Relaxed crystal structures

Ba2LaAg5Se6 (C2/m), relaxed in r2SCAN+rVV10:
{"group": "C2/m", "cell": {"a": 14.328, "b": 4.417, "c": 11.49, "beta": 92.95}, "sites": [["Ag", "2a", 0, 0, 0], ["Ag", "4i", 0.0253, 0, 0.2529], ["Ag", "4i", 0.3668, 0, 0.0318], ["Ba", "4i", 0.2484, 0, 0.7136], ["La", "2d", 0, 0.5, 0.5], ["Se", "4i", 0.1366, 0, 0.449], ["Se", "4i", 0.1627, 0, 0.096], ["Se", "4i", 0.4189, 0, 0.2546]]}

LaAsSe (Pnma), relaxed in r2SCAN+rVV10:
{"group": "Pnma", "cell": {"a": 5.878, "b": 5.848, "c": 17.952}, "sites": [["La", "4c", 0.9879, 0.25, 0.1459], ["La", "4c", 0.4891, 0.75, 0.138], ["Se", "4c", 0.991, 0.25, 0.3181], ["Se", "4c", 0.4902, 0.75, 0.3119], ["As", "8d", 0.2083, 0.0359, 0.0024]]}

TlLaSe2 (Fd-3m), relaxed in r2SCAN+rVV10:
{"group": "Fd-3m", "origin": 2, "cell": {"a": 12.639}, "sites": [["Tl", "16c", 0, 0, 0], ["La", "16d", 0.5, 0.5, 0.5], ["Se", "32e", 0.2613, 0.2613, 0.2613]]}

LaInSe2 (Fd-3m), relaxed in r2SCAN+rVV10:
{"group": "Fd-3m", "origin": 2, "cell": {"a": 12.587}, "sites": [["In", "16c", 0, 0, 0], ["La", "16d", 0.5, 0.5, 0.5], ["Se", "32e", 0.2601, 0.2601, 0.2601]]}

LaInSe2 (Amm2), relaxed in r2SCAN+rVV10:
{"group": "Amm2", "cell": {"a": 4.424, "b": 4.167, "c": 11.363}, "sites": [["La", "2a", 0, 0, 0], ["In", "2b", 0.5, 0, 0.2112], ["Se", "2a", 0, 0, 0.7139], ["Se", "2b", 0.5, 0, 0.4428]]}

TlLaTeSe (F-43m), relaxed in r2SCAN+rVV10:
{"group": "F-43m", "cell": {"a": 12.988}, "sites": [["Tl", "16e", 0.1341, 0.1341, 0.1341], ["La", "16e", 0.6204, 0.6204, 0.6204], ["Se", "16e", 0.3902, 0.3902, 0.3902], ["Te", "16e", 0.8713, 0.8713, 0.8713]]}

TlLaTeSe (F-43m), relaxed in r2SCAN:
{"group": "F-43m", "cell": {"a": 13.097}, "sites": [["Tl", "16e", 0.1325, 0.1325, 0.1325], ["La", "16e", 0.62, 0.62, 0.62], ["Se", "16e", 0.3908, 0.3908, 0.3908], ["Te", "16e", 0.87, 0.87, 0.87]]}

TlPb4LaSe6 (I41/amd), relaxed in r2SCAN+rVV10:
{"group": "I4_1/amd", "origin": 1, "cell": {"a": 6.168, "c": 37.381}, "sites": [["La", "4a", 0, 0, 0], ["Tl", "4b", 0, 0, 0.5], ["Pb", "8e", 0, 0, 0.1683], ["Pb", "8e", 0, 0, 0.3349], ["Se", "8e", 0, 0, 0.0803], ["Se", "8e", 0, 0, 0.247], ["Se", "8e", 0, 0, 0.4124]]}

NaPb4LaSe6 (I41/amd), relaxed in r2SCAN:
{"group": "I4_1/amd", "origin": 1, "cell": {"a": 6.136, "c": 37.268}, "sites": [["La", "4a", 0, 0, 0], ["Na", "4b", 0, 0, 0.5], ["Pb", "8e", 0, 0, 0.1696], ["Pb", "8e", 0, 0, 0.3359], ["Se", "8e", 0, 0, 0.0806], ["Se", "8e", 0, 0, 0.2488], ["Se", "8e", 0, 0, 0.4157]]}

NaPb2LaSe4 (Imma), relaxed in r2SCAN:
{"group": "Imma", "cell": {"a": 6.107, "b": 6.127, "c": 24.933}, "sites": [["La", "4e", 0, 0.25, 0.063], ["Na", "4e", 0, 0.25, 0.5628], ["Pb", "4e", 0, 0.25, 0.3177], ["Pb", "4e", 0, 0.25, 0.8079], ["Se", "4e", 0, 0.25, 0.1828], ["Se", "4e", 0, 0.25, 0.4348], ["Se", "4e", 0, 0.25, 0.6893], ["Se", "4e", 0, 0.25, 0.9422]]}

Pb4LaAgSe6 (I41/amd), relaxed in r2SCAN+rVV10:
{"group": "I4_1/amd", "origin": 1, "cell": {"a": 6.076, "c": 36.513}, "sites": [["La", "4a", 0, 0, 0], ["Ag", "4b", 0, 0, 0.5], ["Pb", "8e", 0, 0, 0.1697], ["Pb", "8e", 0, 0, 0.3361], ["Se", "8e", 0, 0, 0.0819], ["Se", "8e", 0, 0, 0.2504], ["Se", "8e", 0, 0, 0.4193]]}

KPb4LaSe6 (I41/amd), relaxed in r2SCAN+rVV10:
{"group": "I4_1/amd", "origin": 1, "cell": {"a": 6.165, "c": 37.407}, "sites": [["La", "4a", 0, 0, 0], ["K", "4b", 0, 0, 0.5], ["Pb", "8e", 0, 0, 0.1686], ["Pb", "8e", 0, 0, 0.3351], ["Se", "8e", 0, 0, 0.0803], ["Se", "8e", 0, 0, 0.2474], ["Se", "8e", 0, 0, 0.413]]}
